Relaxed structures: amorphous Zn66Al19Sn15 oxide

A learned potential made each cell by melting and quenching, and DFT then relaxed it at 0 K.

A cell of the glass, with its volume free (Al8O55Sn7Zn29), relaxed in r2SCAN+rVV10:
99
Lattice="10.4798 0 0 0 10.4798 0 0 0 10.4798" pbc="T T T"
O 4.795 2.43 0.123
O 9.212 8.519 0.096
Zn 7.272 8.792 0.113
Zn 5.897 4.106 0.319
Zn 8.689 5.194 0.293
Al 1.361 6.184 0.276
O 2.77 9.413 0.37
Zn 1.059 3.155 0.561
O 5.418 8.682 0.703
O 7.113 0.356 0.799
O 7.719 3.641 0.757
O 1.811 1.448 1.184
O 10.358 5.956 1.228
O 7.72 6.754 1.249
O 2.495 6.81 1.514
Zn 5.454 1.426 1.582
Zn 3.291 4.955 1.633
Al 2.336 8.515 1.825
O 0.622 8.917 1.921
Sn 9.384 7.665 2.029
O 5.083 4.651 2.082
Zn 0.446 0.452 2.165
O 9.264 1.252 2.395
O 1.811 3.953 2.428
Zn 6.422 6.109 2.438
Al 7.697 0.378 2.537
Zn 8.558 3.117 2.529
Zn 5.067 8.866 2.582
O 6.893 2.057 2.853
Zn 2.538 2.225 2.917
O 8.463 9.218 2.914
Zn 0.696 5.257 3.235
O 3.165 9.21 3.179
O 4.383 1.975 3.267
O 7.32 4.69 3.482
O 6.162 10.191 3.538
Sn 5.717 3.501 3.708
O 5.457 7.223 3.662
O 9.816 6.614 3.797
O 1.379 0.964 3.978
O 9.882 3.671 3.979
Zn 8.697 5.135 4.692
Zn 9.135 9.664 4.674
Zn 5.267 0.927 4.842
O 2.223 6.184 4.757
O 4.515 4.529 4.935
Zn 6.276 8.811 4.959
Sn 2.441 9.743 4.986
Sn 0.09 2.138 5.112
Sn 4.202 6.53 5.136
O 8.808 1.044 5.195
O 0.475 9.138 5.173
O 4.312 8.551 5.536
O 6.285 2.583 5.615
O 7.986 8.234 5.637
Zn 10.208 7.367 5.659
O 1.65 3.331 5.753
O 3.628 0.648 5.883
Al 1.706 5.068 6.064
O 0.026 5.544 6.385
O 7.856 5.023 6.464
O 0.75 0.892 6.634
O 6.39 10.365 6.616
Zn 5.508 4.194 6.701
Sn 7.614 1.579 6.814
O 5.422 6.213 6.753
Zn 7.263 6.813 6.757
Zn 2.784 2.152 6.867
O 2.249 8.995 6.958
O 9.469 2.943 7.094
Al 0.638 9.646 7.229
Zn 4.451 9.681 7.228
Al 9.303 4.698 7.395
O 2.73 5.576 7.378
O 9.903 8.385 7.441
Zn 7.991 9.266 7.509
O 4.363 2.987 7.765
O 8.821 0.494 8.07
Zn 2.496 7.371 8.066
Sn 0.034 1.687 8.439
O 6.84 2.186 8.612
O 7.262 7.802 8.625
O 4.231 8.166 8.625
O 1.932 2.381 8.702
Zn 3.324 4.372 8.846
Zn 5.558 6.762 8.787
O 0.89 10.352 8.932
O 4.371 0.299 9.046
Al 5.133 1.929 8.964
O 9.272 5.399 8.966
Zn 9.463 7.307 8.989
O 1.128 7.34 9.486
O 4.994 5.192 9.574
Zn 2.515 0.887 9.944
Al 4.274 9.23 9.996
O 9.903 2.455 10.142
Zn 8.017 1.866 10.31
Zn 0.583 9.111 10.291
O 2.125 4.67 10.361

A cell of the glass, with its volume free (Al8O55Sn7Zn29), relaxed in r2SCAN+rVV10:
99
Lattice="10.3944 0 0 0 10.3944 0 0 0 10.3944" pbc="T T T"
O 7.879 8.602 0.046
O 6.014 0.191 0.08
O 3.674 2.422 0.066
Sn 2.4 6.328 0.348
O 0.36 6.814 0.311
Zn 5.295 8.785 0.267
O 1.671 4.325 0.524
O 6.004 3.245 0.898
Zn 2.375 9.719 0.884
O 4.181 5.23 0.969
Al 4.283 3.461 1.324
Zn 6.471 1.401 1.549
O 8.38 2.127 1.459
Zn 7.321 7.641 1.607
O 6.918 5.7 1.725
O 0.58 9.407 1.702
Sn 9.826 0.703 1.817
O 0.959 2.036 1.974
O 9.802 4.739 1.994
Al 0.88 3.809 2.051
Zn 8.041 3.985 2.062
Zn 10.07 6.691 2.229
O 2.416 7.098 2.154
O 5.433 8.197 2.199
O 3.414 10.312 2.402
Zn 4.264 6.683 2.504
O 3.991 2.778 2.87
O 8.691 7.953 2.913
O 6.396 0.363 3.153
O 1.802 4.482 3.345
Zn 1.532 8.422 3.337
Zn 2.403 1.197 3.444
Zn 6.435 5.328 3.639
O 9.081 0.632 3.718
Sn 4.835 9.567 3.67
O 7.281 3.521 3.815
O 4.58 5.518 4.009
Zn 7.883 9.4 4.063
O 0.469 6.796 4.167
Zn 7.326 1.679 4.254
Sn 3.451 3.855 4.434
O 3.388 8.305 4.433
O 1.406 9.951 4.569
Al 0.998 5.229 4.738
Zn 9.083 7.217 4.775
O 7.632 5.989 4.985
O 2.327 2.275 5.053
O 6.246 8.828 5.078
Zn 10.216 0.274 5.343
Zn 8.414 4.16 5.257
O 4.113 0.208 5.369
O 10.272 4.117 5.415
Zn 3.614 6.722 5.438
O 9.16 8.936 5.708
O 2.437 5.209 5.769
Al 2.673 9.485 5.771
O 6.962 1.329 6.097
O 4.447 3.307 6.083
Zn 6.501 7.157 6.131
Al 3.274 1.793 6.542
Zn 5.732 10.27 6.637
O 4.892 6.337 6.861
O 2.562 8.023 6.925
O 9.91 1.326 6.99
Zn 6.103 3.157 6.992
O 2.248 0.3 7.055
O 8.012 3.503 7.073
Zn 0.369 3.474 7.19
Al 8.173 1.454 7.384
Al 8.789 8.596 7.406
O 7.89 7.121 7.486
Zn 3.665 4.539 7.603
Zn 1.07 7.011 7.722
O 4.603 1.427 7.771
O 2.293 2.997 7.786
Zn 8.398 5.322 7.814
O 10.393 5.455 7.938
O 7.893 10.002 7.932
O 4.949 9.24 8.134
Zn 0.587 0.105 8.181
Sn 4.122 7.474 8.323
O 10.335 8.618 8.32
Zn 3.496 0.032 8.643
O 5.358 4.113 8.693
O 2.744 5.993 8.773
O 7.416 1.714 8.996
O 10.375 3.061 9.294
Zn 5.423 2.09 9.412
O 1.876 0.518 9.71
Sn 1.864 2.565 9.73
O 5.552 7 9.723
Al 7.647 10.267 9.699
O 8.09 4.763 9.763
Zn 10.101 5.121 9.893
Zn 8.597 2.795 9.994
O 3.214 8.282 10.135
O 9.376 0.276 10.271
Sn 6.136 5.164 10.259
Zn 9.873 8.596 10.345

A cell of the glass, with its volume free (Al10O57Sn6Zn30), relaxed in r2SCAN+rVV10:
103
Lattice="10.7579 0 0 0 10.7579 0 0 0 10.7579" pbc="T T T"
O 1.226 5.68 0.101
O 6.234 8.586 0.209
Al 9.99 9.976 0.217
O 8.502 0.238 0.331
O 3.68 0.253 0.387
Zn 4.359 9.182 0.522
Zn 1.827 1.175 0.653
O 3.674 4.52 0.889
Zn 0.476 4.148 1.231
Sn 2.829 6.302 1.22
Al 6.555 6.925 1.214
O 6.277 2.093 1.35
Zn 5.467 3.925 1.282
Zn 7.111 9.734 1.668
O 10.265 9.468 1.888
O 9.551 3.999 2.05
O 6.856 5.26 1.975
Zn 4.416 0.89 2.136
O 4.845 6.881 2.067
O 7.749 7.844 2.164
O 2.696 1.9 2.365
O 2.267 7.85 2.369
O 5.15 9.771 2.388
O 0.052 1.488 2.681
O 1.593 5.134 2.68
Zn 3.029 3.802 2.84
Al 0.9 8.877 2.76
Al 8.223 4.7 2.889
Zn 9.484 0.096 3.105
O 7.6 0.047 3.237
Zn 6.86 1.844 3.239
Zn 4.05 8.355 3.16
O 4.859 4.018 3.455
Al 8.836 7.654 3.477
O 1.897 10.146 3.475
Zn 9.784 2.81 3.621
Zn 5.544 5.748 3.658
O 10.624 7.832 3.796
O 8.948 5.922 3.917
O 5.14 1.284 3.972
Sn 1.582 1.422 4.02
O 7.862 3.334 4.024
Zn 0.451 5.911 4.028
Zn 5.712 10.24 4.393
O 10.305 10.439 4.843
O 2.586 3.092 4.863
Zn 4.529 2.788 4.988
O 8.458 8.453 4.984
O 4.035 9.05 4.957
Al 2.419 9.682 5.125
O 6.335 6.473 5.189
O 0.028 2.382 5.27
Al 10.229 8.711 5.573
O 2.328 0.563 5.727
Zn 8.154 6.346 5.809
O 1.246 8.649 5.823
O 0.739 5.469 5.874
Zn 7.61 3.339 6.007
Zn 1.37 3.64 6.242
O 6.024 10.101 6.338
Sn 10.018 0.816 6.458
O 8.221 1.576 6.611
O 5.683 2.788 6.605
Zn 7.607 9.124 6.602
O 9.848 7.14 6.705
Zn 5.309 6.56 6.757
Zn 1.638 7.04 6.789
O 8.662 4.675 6.913
O 3.498 7.132 6.915
Zn 4.394 9.07 7.048
Zn 6.463 0.992 7.187
O 9.648 9.654 7.158
Al 10.28 5.399 7.322
Zn 2.331 1.022 7.603
O 6.219 5.164 7.821
O 0.438 1.269 7.96
O 0.65 4.121 8.012
O 7.902 8.064 8.176
Sn 4.917 3.672 8.324
Al 9.708 8.181 8.268
O 3.229 10.118 8.275
O 5.323 7.924 8.4
O 0.817 7.793 8.522
O 3.553 2.227 8.571
O 3.517 4.997 8.732
Zn 3.688 6.916 8.886
O 9.568 5.857 8.995
O 6.263 0.791 9.107
Sn 7.808 4.869 9.064
Zn 10.588 2.663 9.155
Zn 4.354 0.591 9.403
Al 6.716 7.88 9.411
Zn 1.827 9.258 9.375
O 8.731 3.06 9.623
Zn 2.067 4.168 9.604
O 6.232 3.559 9.89
O 9.661 8.505 10.075
Zn 0.013 6.907 10.201
O 7.028 6.335 10.293
Sn 7.365 1.779 10.435
O 3.171 7.78 10.537
O 0.842 10.51 10.499
O 1.088 2.855 10.663

A cell of the glass, with its volume free (Al8O56Sn7Zn30), relaxed in r2SCAN+rVV10:
101
Lattice="10.5855 0 0 0 10.5855 0 0 0 10.5855" pbc="T T T"
O 10.416 8.418 0.066
O 3.914 9.407 0.132
Al 4.828 2.645 0.235
Zn 5.826 8.964 0.179
Zn 8.766 9.423 0.211
O 6.476 1.925 0.448
O 2.336 3.86 0.558
O 5.387 7.12 0.586
O 8.013 4.835 0.739
Al 1.862 2.198 0.799
O 2.211 6.494 0.949
O 3.455 1.524 1.274
Zn 9.519 1.759 1.405
O 7.399 9.458 1.652
Sn 0.891 7.751 1.765
Zn 6.8 0.717 1.895
O 4.974 3.427 1.974
Zn 6.924 3.565 1.961
Zn 3.216 4.847 2.028
Zn 3.57 9.921 2.014
O 1.581 9.589 2.073
O 0.769 1.86 2.166
Zn 8.711 5.673 2.328
O 9.522 7.409 2.324
Zn 5.391 7.172 2.47
O 8.111 2.082 2.672
O 5.245 0.439 2.985
O 9.589 10.449 2.981
Sn 4.045 2.093 3.236
O 4.247 5.887 3.35
Sn 8.418 8.876 3.349
O 4.048 8.477 3.358
Sn 0.911 0.241 3.53
O 2.544 3.52 3.631
O 7.272 4.866 3.576
O 1.538 7.082 3.611
O 9.894 4.759 3.679
Zn 0.64 3.353 3.76
O 6.716 7.859 3.775
O 2.851 0.573 4.048
Zn 5.56 9.483 4.095
Al 8.653 1.332 4.213
Al 3.208 7.108 4.301
Zn 5.492 4.863 4.537
O 10.408 1.642 4.604
O 7.625 10.503 4.65
Al 8.499 4.305 4.749
Zn 0.068 6.376 4.664
O 4.784 3.058 4.819
O 9.225 7.9 4.937
O 8.161 2.682 5.311
O 0.992 9.826 5.345
Zn 7.547 7.059 5.483
O 3.164 5.759 5.652
Sn 2.998 3.692 5.831
O 0.919 3.921 5.856
O 3.384 8.228 5.933
O 6.118 5.892 6.128
Sn 2.811 10.358 6.126
O 8.808 5.28 6.187
Zn 10.375 8.683 6.319
Zn 6.63 10.539 6.348
Zn 0.53 2.026 6.425
O 4.689 0.373 6.533
O 2.426 1.781 6.474
O 0.621 6.842 6.514
O 6.675 8.612 6.565
Zn 5.15 7.493 6.838
Zn 8.243 2.537 7.236
O 4.494 3.486 7.236
Zn 0.013 5.027 7.211
Sn 2.464 6.78 7.331
Al 4.934 1.827 7.626
Zn 7.292 5.279 7.562
O 6.713 1.388 7.679
O 9.921 1.711 7.819
O 2.254 9.948 8.015
O 2.205 4.88 8.125
O 9.648 8.777 8.085
Zn 7.659 8.481 8.195
O 4.279 6.772 8.392
O 7.907 3.809 8.642
Zn 4.109 4.701 8.665
O 7.663 6.657 8.982
Zn 0.835 9.15 9.025
O 1.768 7.421 9.095
O 10.244 5.325 9.215
Zn 9.691 7.138 9.224
O 4.391 1.678 9.304
Zn 3.14 0.22 9.535
Zn 7.242 1.017 9.53
Al 10.369 1.59 9.479
O 7.112 9.639 9.589
Al 8.99 4.267 9.93
O 1.394 1.172 10.018
Zn 1.533 5.224 9.989
O 5.173 4.277 10.126
Zn 3.499 7.498 10.211
Zn 6.426 5.743 10.285
O 9.133 0.677 10.352
O 10.075 3.028 10.5

A cell of the glass, with its volume free (Al8O55Sn7Zn29), relaxed in r2SCAN+rVV10:
99
Lattice="10.5834 0 0 0 10.5834 0 0 0 10.5834" pbc="T T T"
O 0.818 1.086 0.015
O 7.472 1.933 0.139
Sn 9.336 1.067 0.218
Sn 1.151 3.169 0.233
O 0.495 5.087 0.174
Sn 1.451 9.644 0.219
Zn 6.502 9.169 0.297
O 9.847 9.532 0.379
O 1.572 7.658 0.582
O 9.142 6.958 0.96
Zn 4.529 0.457 1.121
O 7.81 4.565 1.079
O 6.394 7.298 1.06
O 5.169 3.572 1.248
Al 6.843 3.124 1.289
O 3.7 5.679 1.417
Zn 0.269 6.278 1.741
O 6.168 10.181 1.86
Zn 2.959 7.32 2.03
O 9.231 0.897 2.209
O 1.285 3.04 2.186
Sn 7.683 6.252 2.285
O 1.365 10.004 2.255
Zn 9.958 9.648 2.391
Al 4.735 4.794 2.499
O 3.751 1.062 2.702
Zn 1.848 1.284 2.824
O 6.829 2.326 2.837
O 9.431 5.636 3.204
O 1.591 6.356 3.177
O 6.2 5.306 3.328
O 4.198 8.16 3.304
Zn 1.942 4.44 3.439
Al 8.027 1.273 3.469
Zn 4.972 2.183 3.532
Sn 6.039 9.153 3.501
O 3.842 4.011 3.817
O 7.312 7.641 3.856
O 10.167 8.647 3.936
O 7.602 10.33 4.236
Zn 0.11 6.79 4.352
Zn 1.287 9.605 4.36
Zn 9.564 4.185 4.511
O 1.098 0.957 4.676
O 8.758 2.308 4.75
Al 3.86 8.167 5.048
O 0.846 4.119 5.057
Zn 8.647 8.797 5.128
Zn 6.484 6.03 5.197
O 5.094 9.49 5.302
O 5.525 2.208 5.392
Zn 9.876 0.983 5.599
O 2.286 8.579 5.599
Zn 4.34 3.864 5.716
O 8.279 5.091 5.734
Zn 1.58 2.411 5.825
Zn 7.237 3.176 5.824
O 4.77 6.958 5.952
O 0.04 6.843 6.241
Zn 5.063 0.614 6.287
O 5.906 4.606 6.544
O 9.766 9.881 6.527
O 7.786 7.79 6.691
O 2.822 3.473 6.825
Zn 1.348 5.007 6.805
Zn 5.969 8.531 6.941
Zn 1.249 8.092 7.216
O 6.69 0.023 7.326
O 0.136 1.925 7.256
Sn 9.034 6.191 7.298
O 3.768 0.569 7.763
O 7.872 2.919 7.795
O 10.245 4.608 7.835
Zn 4.083 6.615 7.804
Zn 8.3 9.495 7.807
O 2.196 6.397 7.939
Zn 0.282 0.174 8.01
Al 9.633 3.005 8.119
Al 6.342 4.361 8.227
Zn 3.579 2.418 8.3
O 4.769 8.393 8.46
O 1.31 9.394 8.746
Sn 6.843 1.366 8.828
O 5.499 2.868 8.769
O 7.733 5.451 8.803
O 8.838 0.545 8.941
O 9.997 7.21 8.893
O 5.143 5.506 9.048
Al 4.21 9.974 8.992
O 7.65 8.485 9.48
Zn 1.24 6.495 9.584
O 2.788 3.336 9.801
Zn 6.439 6.765 9.787
O 5.614 0.128 9.886
O 9.837 2.95 9.929
Al 9.19 8.052 10.195
Zn 9.111 4.957 10.282
Zn 4.134 4.58 10.443
O 3.367 9.975 10.548

A cell of the glass, with its volume free (Al8O53Sn6Zn29), relaxed in r2SCAN+rVV10:
96
Lattice="10.419 0 0 0 10.419 0 0 0 10.419" pbc="T T T"
O 6.33 5.108 0.006
Al 1.904 5.802 0.094
O 3.761 5.256 0.344
O 5.58 7.986 0.322
O 5.973 2.629 0.666
O 7.085 10.038 0.665
O 9.011 6.096 1.029
O 8.793 2.887 1.069
Zn 3.003 8.77 1.08
O 4.222 10.365 1.101
Al 5.084 4.219 1.158
O 1.013 4.652 1.17
O 9.966 8.827 1.24
Zn 10.116 1.467 1.323
Zn 3.058 1.562 1.329
O 1.983 7.206 1.258
Al 5.6 9.256 1.735
Al 8.39 9.422 1.714
Zn 0.124 7.093 1.945
Zn 7.339 1.934 2.031
Zn 9.65 4.429 1.973
Zn 7.362 6.169 1.985
O 3.856 3.207 2.114
O 1.377 1.266 2.22
Zn 2.32 4.47 2.504
O 7.424 8.132 2.466
O 8.821 0.494 2.568
O 5.782 5.154 2.596
O 4.266 8.349 2.753
O 5.953 10.23 3.238
O 8.437 4.988 3.454
Zn 4.793 6.57 3.458
O 0.338 6.262 3.647
Zn 4.681 2.462 3.724
O 6.627 2.412 3.813
O 3.072 5.764 3.843
Al 1.8 1.654 3.865
O 1.748 3.401 4.108
Zn 9.871 10.28 4.094
Zn 6.825 4.306 4.185
O 3.407 1.003 4.294
Zn 7.623 8.209 4.386
Sn 1.815 7.229 4.538
Sn 4.6 9.428 4.542
Zn 6.992 0.74 4.682
O 0.575 8.802 4.669
O 5.743 7.654 4.918
Zn 9.462 5.685 4.996
O 0.671 1.058 5.081
O 4.451 3.936 5.13
Al 2.705 4.41 5.249
O 8.305 9.902 5.181
O 3.066 8.547 5.504
O 5.406 0.295 5.906
O 8.489 7.212 5.89
O 1.871 5.853 6.046
Zn 0.548 2.71 6.078
Zn 1.436 9.779 6.138
O 6.745 4.76 6.179
Zn 3.717 1.551 6.311
O 9.834 4.246 6.298
Zn 6.649 6.764 6.47
O 2.444 3.189 6.622
Al 5.215 4.063 6.713
Zn 8.958 8.931 6.799
Zn 8.171 3.962 7.22
O 2.67 0.262 7.395
O 4.958 2.54 7.54
Zn 6.276 1.035 7.556
Zn 2.604 6.256 7.695
O 0.203 9.423 7.736
O 4.461 5.161 7.867
O 0.217 2.222 8.034
O 7.798 10.135 7.977
Zn 0.236 4.293 8.203
O 6.171 7.399 8.195
O 7.577 2.467 8.304
Zn 3.253 3.514 8.507
Zn 3.601 9.271 8.491
Zn 8.975 1.196 8.58
O 5.248 10.243 8.849
Sn 1.513 0.967 8.905
O 1.879 4.85 8.94
O 8.876 4.858 8.89
O 3.37 7.44 8.939
Sn 6.806 8.969 9.315
O 8.611 7.979 9.378
Sn 5.013 6.361 9.524
O 0.482 6.826 9.567
Al 9.18 6.33 9.742
Sn 0.14 8.827 9.705
O 2.984 2.015 9.785
O 2.023 9.638 9.883
O 10.169 0.524 9.989
Zn 7.573 3.57 10
Zn 5.059 1.21 10.175
